Relaxed structures: amorphous Sb20Ge15Se65

A learned potential made each cell by melting and quenching, and DFT then relaxed it at 0 K.

A cell of the glass, with its volume free (15 Ge, 20 Sb and 65 Se atoms), relaxed in r2SCAN+rVV10:
100
Lattice="14.4907 0 0 0 14.4907 0 0 0 14.4907" pbc="T T T"
Se 14.347 11.123 0.027
Se 2.616 13.748 0.06
Se 8.432 0.389 0.442
Ge 6.473 6.926 0.569
Se 1.008 7.686 0.638
Se 11.814 14.143 0.676
Se 1.596 3.907 0.787
Se 9.325 11.215 0.819
Se 8.794 7.419 0.912
Ge 6.276 0.909 1.328
Ge 1.533 12.139 1.434
Sb 4.874 4.103 1.467
Ge 0.343 5.694 1.736
Se 12.408 5.69 1.842
Se 3.27 10.639 1.899
Sb 12.529 12.16 2.27
Se 10.175 2.688 2.59
Se 5.354 6.522 2.601
Ge 11.748 0.906 2.651
Se 6.787 2.827 2.663
Se 5.299 13.763 2.656
Sb 2.212 8.497 2.895
Se 13.71 2.192 3.113
Se 0.29 13.12 3.19
Ge 12.046 3.865 3.417
Se 2.825 1.528 3.569
Se 9.025 5.851 3.798
Se 0.08 9.538 3.847
Se 0.917 5.672 4.027
Sb 8.357 8.376 4.036
Se 10.851 9.372 4.118
Se 11.336 13.659 4.252
Sb 13.359 7.32 4.638
Sb 4.93 0.887 4.928
Se 5.115 9.884 5.095
Se 7.806 12.844 5.112
Sb 1.606 2.654 5.57
Se 12.225 4.461 5.737
Sb 10.84 11.288 5.966
Se 3.856 13.237 6.026
Se 9.26 1.923 6.111
Ge 8.32 5.598 6.06
Ge 5.797 11.937 6.117
Se 0.21 0.594 6.492
Se 6.321 4.382 6.457
Se 13.415 11.338 6.487
Se 7.886 7.874 6.589
Ge 8.494 14.347 6.856
Se 14.232 7.362 7.147
Se 3.595 2.354 7.164
Se 10.35 5.06 7.309
Sb 4.932 9.058 7.581
Se 10.757 9.182 7.795
Ge 13.242 9.375 7.815
Sb 11.336 1.624 8.065
Se 6.627 0.34 8.217
Se 6.485 11.064 8.247
Se 10.419 13.634 8.172
Se 2.718 10.332 8.254
Sb 7.419 2.823 8.419
Se 0.35 3.759 8.547
Sb 1.194 1.245 8.784
Se 3.672 5.429 9.016
Se 8.394 5.508 9.56
Se 10.26 10.557 9.678
Sb 1.894 8.508 9.888
Sb 13.278 12.735 9.864
Se 13.291 0.881 10.012
Se 13.87 9.636 10.076
Ge 1.837 4.493 10.204
Se 9.798 1.879 10.268
Se 4.542 7.145 10.445
Se 5.608 3.029 10.457
Se 12.03 5.154 10.493
Sb 10.998 8.166 10.665
Ge 9.927 4.162 10.881
Se 8.438 7.487 10.912
Se 4.561 13.922 10.94
Se 1.14 12.686 11.087
Sb 5.688 11.712 11.625
Se 2.361 2.689 11.71
Se 8.261 12.412 11.721
Se 0.721 5.888 11.836
Sb 6.351 1.047 11.909
Se 12.045 12.713 12.161
Se 2.386 9.492 12.261
Sb 3.485 7.223 12.994
Ge 14.252 12.985 12.989
Ge 0.725 3.758 13.066
Sb 12.087 5.264 13.139
Se 9.623 4.421 13.211
Se 11.443 8.782 13.158
Se 13.054 2.852 13.282
Sb 8.929 9.292 13.598
Se 6.14 4.938 13.835
Se 5.484 8.695 13.843
Se 4.844 1.701 14.031
Ge 7.955 12.717 14.08
Se 0.579 0.374 14.232
Se 5.669 12.191 14.23

A cell of the glass, with its volume free (15 Ge, 20 Sb and 65 Se atoms), relaxed in r2SCAN+rVV10:
100
Lattice="14.4805 0 0 0 14.4805 0 0 0 14.4805" pbc="T T T"
Ge 8.202 4.536 0.005
Se 7.449 6.816 0.141
Se 9.494 8.075 0.128
Sb 3.886 13.191 0.291
Se 10.524 4.476 0.394
Se 12.232 9.862 0.529
Sb 0.442 10.012 0.529
Se 1.585 6.848 0.582
Se 8.556 1.349 0.971
Se 4.639 0.974 1.161
Se 0.545 12.516 1.317
Se 1.169 1.656 1.651
Se 7.395 3.213 1.795
Se 9.455 12.204 1.817
Se 4.468 4.644 1.999
Sb 13.993 4.799 1.962
Sb 13.139 1.056 2.192
Ge 2.776 6.227 2.499
Se 7.21 9.143 2.53
Se 4.081 11.626 2.519
Se 12.681 7.028 2.569
Se 7.411 12.938 2.707
Sb 9.733 8.892 3.003
Ge 1.806 11.829 3.217
Se 12.561 3.2 3.51
Se 4.036 7.958 3.546
Sb 5.881 6.125 3.6
Se 0.766 9.747 3.846
Se 1.173 5.193 3.913
Ge 10.315 12.459 4.021
Sb 4.53 0.275 4.153
Se 9.394 6.74 4.379
Sb 6.764 10.96 4.357
Se 6.653 1.919 4.629
Se 1.536 13.655 4.715
Se 9.747 0.141 4.774
Sb 11.891 6.143 4.845
Se 12.582 12.398 4.787
Se 3.078 2.119 5.343
Se 9.248 10.728 5.328
Ge 5.14 3.062 6.021
Se 4.942 5.419 5.995
Ge 1.426 9.627 6.152
Ge 11.597 14.078 6.178
Se 3.525 10.695 6.327
Se 12.434 8.238 6.355
Se 5.382 13.357 6.366
Se 12.674 1.585 6.878
Se 1.717 7.406 6.922
Se 6.056 8.618 7.021
Sb 2.146 12.696 7.176
Sb 7.209 0.398 7.465
Sb 7.759 6.702 7.484
Se 0.124 11.023 7.544
Sb 1.597 3.95 7.695
Ge 13.978 7.091 7.733
Se 13.53 4.763 7.772
Se 5.76 2.464 8.238
Se 6.604 10.568 8.34
Se 10.843 13.324 8.317
Se 9.587 8.242 8.495
Ge 11.384 1.111 8.86
Se 1.222 1.798 9.118
Se 9.561 2.565 9.207
Se 6.552 5.549 9.489
Sb 4.196 14.473 9.507
Se 2.723 5.025 9.78
Ge 8.212 9.596 9.828
Se 6.668 13.721 9.81
Se 13.863 7.844 9.977
Se 3.882 8.555 10.085
Se 2.945 12.28 10.417
Se 11.453 9.901 10.836
Se 12.607 1.41 10.861
Ge 2.379 2.929 10.884
Ge 5.661 7.157 10.923
Se 9.506 11.306 10.883
Sb 12.974 5.612 11.029
Sb 13.676 13.519 11.182
Se 10.353 5.964 11.253
Sb 4.845 10.741 11.399
Se 4.266 1.672 11.561
Se 7.331 8.601 11.807
Sb 9.835 2.445 11.904
Se 9.07 0.016 12.285
Se 7.504 3.67 12.389
Se 0.356 10.413 12.422
Se 1.242 14.388 12.516
Sb 2.636 7.651 12.572
Se 4.649 5.972 12.716
Se 1.198 3.712 12.804
Ge 12.505 10.703 12.809
Se 12.091 12.993 13.137
Se 13.166 6.807 13.373
Sb 6.814 0.728 13.539
Ge 10.881 6.357 13.518
Se 3.709 9.781 13.642
Se 6.212 12.579 13.725
Ge 0.452 1.706 13.851
Se 12.604 1.83 14.22

A cell of the glass, with its volume free (15 Ge, 20 Sb and 65 Se atoms), relaxed in r2SCAN+rVV10:
100
Lattice="14.4817 0 0 0 14.4817 0 0 0 14.4817" pbc="T T T"
Se 4.801 7.357 0.447
Se 0.528 13.879 0.443
Se 9.379 12.892 0.49
Se 1.623 5.454 0.735
Sb 7.376 11.178 0.749
Sb 11.406 11.165 0.732
Sb 9.093 3.008 0.995
Se 10.537 5.191 0.979
Se 0.745 9.969 1.114
Se 3.136 2.044 1.294
Se 6.713 3.775 1.634
Ge 1.062 1.111 1.983
Ge 12.052 1.247 2.065
Se 7.605 7.62 2.109
Se 5.977 12.764 2.196
Se 13.893 2.749 2.346
Ge 9.698 6.58 2.717
Se 11.492 8.135 2.813
Se 12.254 13.548 3.005
Ge 6.91 5.562 3.148
Ge 1.397 9.014 3.241
Se 10.241 2.231 3.257
Sb 3.158 11.789 3.277
Se 3.777 9.175 3.396
Sb 9.637 13.458 3.474
Se 9.263 10.834 3.624
Se 4.83 1.498 3.874
Se 0.538 6.91 3.86
Se 4.691 5.746 3.986
Se 1.247 14.329 3.97
Se 0.79 10.904 4.469
Se 8.817 5.403 4.604
Ge 12.82 7.476 4.698
Ge 4.228 3.56 4.815
Se 1.872 3.654 4.884
Se 7.535 0.711 5.484
Se 4.445 12.226 5.487
Ge 1.044 1.532 5.689
Se 12.031 5.535 5.739
Se 6.343 8.914 5.694
Sb 8.021 11.281 5.888
Se 10.346 13.015 6.188
Se 13.389 2.087 6.349
Sb 5.099 0.69 6.414
Se 12.907 9.065 6.423
Sb 4.021 9.817 6.436
Se 5.354 3.372 6.926
Se 13.809 12.725 6.877
Ge 8.95 0.139 7.247
Sb 0.677 5.191 7.437
Se 3.008 6.581 7.397
Se 9.301 9.781 7.544
Se 2.226 0.605 7.558
Sb 1.676 12.291 7.839
Sb 11.726 7.17 7.869
Se 9.764 2.236 7.982
Sb 7.146 8.574 8.387
Sb 13.821 0.219 8.574
Se 8.075 6.073 8.678
Se 4.748 10.948 8.949
Sb 4.016 4.812 8.955
Se 1.295 9.284 9.055
Se 7.999 13.426 9.115
Se 1.742 3.739 9.349
Se 13.718 6.301 9.263
Se 5.908 0.013 9.377
Se 11.511 13.649 9.583
Se 12.031 9.979 9.796
Ge 10.696 1.315 9.962
Se 6.128 2.227 10.184
Se 0.908 12.998 10.198
Ge 3.295 9.607 10.306
Se 12.465 2.793 10.511
Se 4.465 7.593 10.847
Ge 8.667 6.75 10.879
Se 8.311 9.119 10.879
Sb 14.292 10.33 11.035
Se 10.969 6.53 11.332
Sb 10.541 11.027 11.712
Se 9.189 1.096 11.76
Se 3.41 0.119 11.891
Se 8.907 3.409 12.001
Ge 4.956 1.785 12.264
Se 14.172 7.933 12.386
Sb 11.382 4.202 12.464
Se 2.793 10.503 12.536
Se 7.241 6.034 12.632
Se 0.397 2.96 12.72
Se 4.119 4.002 12.66
Sb 6.143 8.387 12.765
Sb 13.806 0.576 12.942
Se 6.272 11.892 12.922
Se 12.63 12.034 13.086
Ge 1.413 8.823 13.623
Se 2.86 6.812 13.74
Se 10.298 9.336 13.713
Se 6.32 1.016 14.041
Ge 2.273 3.407 14.044
Se 11.545 1.178 14.215
Sb 4.634 13.502 14.17

A cell of the glass, with its volume free (15 Ge, 20 Sb and 65 Se atoms), relaxed in r2SCAN+rVV10:
100
Lattice="14.4626 0 0 0 14.4626 0 0 0 14.4626" pbc="T T T"
Se 6.389 1.148 0.044
Se 10.071 2.849 0.107
Se 9.351 9.527 0.294
Se 5.483 8.069 0.488
Se 13.733 8.211 0.518
Se 14.206 11.63 0.534
Se 14.014 0.736 0.846
Sb 8.845 0.73 0.94
Se 13.59 4.363 0.877
Se 2.462 6.291 1.037
Sb 12.258 13.257 1.197
Se 6.026 4.877 1.579
Ge 5.828 2.543 1.88
Se 2.898 9.919 2.035
Ge 3.25 12.248 1.996
Se 10.136 5.209 2.472
Ge 8.965 9.923 2.597
Se 12.528 5.436 2.701
Se 5.382 12.724 2.879
Se 11.465 1.511 2.994
Se 9.072 12.226 2.998
Se 3.886 1.909 3.059
Se 7.801 1.789 3.197
Se 7.051 8.701 3.346
Sb 0.665 10.245 3.426
Se 1.473 13.072 3.547
Se 10.876 9.005 3.703
Sb 9.902 3.119 4.196
Se 3.219 5.608 4.161
Ge 4.668 0.015 4.311
Se 0.543 2.613 4.272
Sb 0.7 5.244 4.462
Sb 9.653 6.981 4.736
Se 12.673 12.219 4.751
Sb 12.316 0.197 5.343
Se 6.285 5.293 5.482
Se 1.216 8.927 5.49
Sb 9.748 11.791 5.546
Se 2.763 13.561 5.466
Ge 6.859 9.458 5.613
Se 6.35 0.485 5.848
Se 11.942 6.67 5.92
Se 4.656 8.802 6.154
Se 7.101 11.691 6.155
Se 9.844 14.321 6.169
Ge 1.306 2.709 6.502
Sb 3.899 5.32 6.633
Se 3.642 2.656 6.717
Se 11.863 2.894 7.054
Se 0.657 4.955 7.083
Se 8.472 8.322 7.083
Sb 13.578 10.071 7.11
Ge 7.392 6.164 7.371
Se 9.055 4.495 7.544
Se 0.499 0.846 7.782
Sb 11.45 5.342 8.143
Sb 5.206 0.147 8.348
Se 0.832 11.631 8.373
Se 11.198 10.941 8.559
Se 6.335 2.509 8.671
Sb 5.212 8.893 8.702
Ge 13.117 1.977 8.828
Se 13.716 8.093 8.922
Sb 8.658 1.218 9.187
Se 5.939 6.36 9.189
Se 7.398 13.42 9.156
Se 2.803 8.137 9.365
Ge 11.725 9.079 9.786
Se 11.863 0.241 9.871
Se 9.992 7.402 9.928
Ge 2.047 10.329 9.921
Se 13.984 3.632 10.251
Se 3.299 4.272 10.35
Se 4.012 11.606 10.345
Sb 1.792 2.166 10.714
Se 10.761 3.846 11.141
Se 4.229 0.532 11.167
Sb 5.244 2.848 11.31
Se 6.99 9.08 11.595
Se 8.156 1.051 11.739
Se 0.24 13.843 11.795
Se 0.399 6.564 11.979
Sb 11.07 6.291 12.084
Se 11.949 9.563 12.121
Se 1.246 10.41 12.203
Sb 12.618 0.9 12.347
Se 7.428 4.948 12.378
Sb 4.572 9.913 12.393
Ge 8.957 3.121 12.5
Ge 14.106 8.722 12.666
Se 1.441 2.963 13.263
Se 11.081 13.477 13.326
Se 8.926 6.362 13.548
Se 3.684 2.851 13.9
Ge 7.116 9.442 13.937
Sb 4.495 5.541 13.991
Se 5.914 11.522 13.971
Ge 0.78 13.565 14.077
Ge 0.397 6.191 14.356
Se 3.106 13.473 14.404

A cell of the glass, with its volume free (15 Ge, 20 Sb and 65 Se atoms), relaxed in r2SCAN+rVV10:
100
Lattice="14.5268 0 0 0 14.5268 0 0 0 14.5268" pbc="T T T"
Sb 13.169 6.821 0.011
Se 5.944 7.976 0.31
Ge 12.017 0.109 0.54
Se 3.227 5.796 0.709
Se 11.142 5.447 0.996
Se 14.268 0.324 1.112
Sb 8.627 13.613 1.073
Se 11.066 12.581 1.211
Se 7.189 11.494 1.325
Se 10.624 1.902 1.448
Se 7.216 4.566 1.443
Se 12.734 9.018 1.377
Se 2.773 13.001 1.493
Sb 4.63 3.84 1.667
Se 5.917 0.819 1.802
Se 1.858 9.252 2.156
Sb 12.744 3.923 2.333
Se 8.992 8.588 2.254
Se 0.131 5.921 2.477
Sb 6.746 7.483 2.848
Ge 3.924 0.006 2.86
Ge 14.389 8.257 2.89
Se 2.431 1.812 3.496
Se 5.432 9.703 3.639
Se 8.755 13.523 3.701
Se 13.424 12.074 3.798
Ge 6.773 0.176 3.988
Se 4.715 5.004 3.985
Sb 10.458 7.639 4.192
Sb 3.173 8.711 4.377
Se 11.413 4.307 4.526
Se 4.889 13.502 4.765
Sb 10.96 1.769 4.967
Se 7.157 2.258 5.093
Ge 3.631 3.216 5.054
Se 14.007 8.503 5.218
Se 13.465 1.094 5.355
Ge 0.158 10.802 5.383
Se 2.508 11.008 5.431
Se 8.458 6.584 5.474
Se 10.446 9.663 5.846
Ge 12.886 13.344 5.757
Se 1.929 4.172 6.402
Sb 7.983 9.113 6.41
Se 5.29 2.271 6.54
Se 10.62 13.431 6.556
Se 5.398 6.413 7.055
Se 10.12 2.55 7.331
Se 13.998 11.962 7.337
Se 6.805 13.238 7.408
Se 13.482 4.222 7.481
Ge 3.26 5.678 7.737
Se 4.883 10.323 7.839
Se 1.848 7.59 7.918
Se 8.271 11.572 8.175
Ge 10.834 0.53 8.325
Se 2.196 13.952 8.382
Sb 11.354 5.292 8.599
Sb 7.225 1.062 8.699
Se 12.249 7.809 8.683
Sb 3.275 1.728 8.838
Se 8.189 8.253 8.924
Ge 3.319 9.062 9.095
Se 13.045 0.518 9.204
Ge 13.623 2.834 9.377
Se 7.903 3.832 9.559
Sb 6.046 6.188 9.619
Se 3.785 4.736 9.821
Sb 6.637 10.176 9.817
Se 1.705 10.583 9.883
Se 10.983 11.175 9.996
Se 9.297 0.179 10.07
Sb 3.416 12.549 10.162
Se 1.234 2.691 10.439
Se 5.185 0.988 10.522
Se 12.174 4.113 10.79
Ge 13.028 8.328 10.818
Se 4.551 8.161 10.888
Se 13.122 10.731 10.916
Se 0.58 7.163 11.142
Ge 7.549 3.908 11.84
Se 8.03 12.859 12.414
Se 1.967 13.215 12.373
Se 11.61 7.454 12.514
Sb 10.131 11.223 12.456
Se 5.403 4.675 12.62
Se 11.7 0.503 12.746
Se 8.721 5.834 12.661
Se 8.309 9.31 12.717
Se 8.068 1.96 13.068
Se 4.607 10.965 13.091
Sb 0.419 1.331 13.239
Sb 2.134 4.579 13.204
Sb 10.507 2.782 13.44
Se 0.966 7.66 13.355
Ge 6.941 11.068 13.551
Se 2.84 2.1 13.85
Se 14.164 3.934 13.796
Sb 4.115 13.445 13.821
Ge 6.819 5.936 14.099

A cell of the glass, with its volume free (15 Ge, 20 Sb and 65 Se atoms), relaxed in r2SCAN+rVV10:
100
Lattice="14.6893 0 0 0 14.6893 0 0 0 14.6893" pbc="T T T"
Sb 12.597 5.338 0.175
Se 0.542 1.837 0.386
Ge 5.517 2.884 0.415
Se 7.147 4.607 0.43
Se 7.701 8.824 0.381
Se 11.134 11.778 0.48
Se 3.508 13.104 0.462
Sb 6.053 10.796 0.582
Se 1.747 9.97 0.788
Se 10.538 6.677 0.972
Se 11.943 0.76 1.229
Se 13.914 7.971 1.996
Ge 2.216 11.892 2.09
Se 8.223 14.607 2.287
Sb 1.731 0.682 2.446
Se 12.472 4.038 2.463
Se 5.103 2.22 2.685
Se 0.328 13.153 2.712
Sb 0.348 4.257 2.762
Ge 10.505 14.662 2.923
Sb 7.971 8.672 2.998
Sb 11.783 7.016 3.239
Se 10.458 9.375 3.165
Se 7.433 11.164 3.59
Se 3.977 5.847 3.732
Se 7.945 4.777 3.757
Se 3.658 11.13 3.805
Se 11.443 12.714 3.836
Ge 5.65 4.163 3.962
Se 0.284 2.043 4.117
Sb 0.726 8.073 4.114
Sb 7.985 1.155 4.582
Se 10.528 1.641 4.596
Se 0.195 5.654 5.024
Se 13.586 9.748 5.043
Sb 9.517 11.516 5.128
Se 3.114 0.013 5.363
Se 3.026 4.659 5.627
Sb 2.651 12.183 5.951
Se 8.041 13.658 6.078
Se 5.189 3.623 6.208
Sb 8.3 5.27 6.321
Se 10.91 5.701 6.283
Se 8.678 7.919 6.339
Se 4.973 8.274 6.44
Se 14.041 14.371 6.473
Se 12.206 3.785 6.634
Se 5.079 11.951 6.887
Ge 1.474 0.546 7.004
Se 1.444 7.875 7.345
Ge 13.375 10.123 7.408
Se 8.769 2.503 7.691
Se 11.692 11.792 7.693
Se 1.744 2.784 7.772
Ge 6.888 8.305 7.817
Sb 9.811 0.113 8.051
Ge 3.597 7.865 8.311
Se 12.601 8.142 8.47
Ge 10.931 3.255 8.589
Se 0.444 11.128 8.633
Sb 13.601 13.253 8.835
Se 7.494 10.337 8.878
Sb 5.701 14.63 8.899
Se 2.146 14.13 9.034
Ge 5.232 11.117 9.104
Se 4.392 5.799 9.17
Ge 0.014 7.364 9.176
Se 14.522 5.031 9.539
Se 10.448 5.394 9.508
Se 6.481 6.768 9.666
Ge 2.56 1.7 9.771
Se 11.66 1.504 9.86
Se 8.076 14.155 9.858
Se 3.675 9.564 9.951
Se 4.781 1.944 10.492
Se 5.081 12.843 10.707
Se 1 8.059 11.227
Se 1.044 2.299 11.495
Se 12.274 10.757 11.465
Se 8.197 2.958 11.648
Ge 10.777 5.342 11.854
Sb 0.024 5.76 12.001
Se 1.506 11.763 11.952
Se 12.43 7.052 12.212
Se 8.36 11.166 12.261
Sb 6.953 5.038 12.528
Se 8.986 6.685 12.639
Se 9.826 14.636 12.654
Se 13.53 13.985 12.919
Se 4.795 10.016 13.101
Se 11.528 3.546 13.211
Sb 10.506 10.056 13.311
Sb 13.932 11.471 13.334
Sb 2.563 1.536 13.459
Ge 2.886 11.203 13.76
Sb 8.729 1.883 13.987
Se 3.651 3.849 14.003
Se 7.585 12.492 14.006
Se 6.222 0.897 14.066
Ge 11.508 13.913 14.153
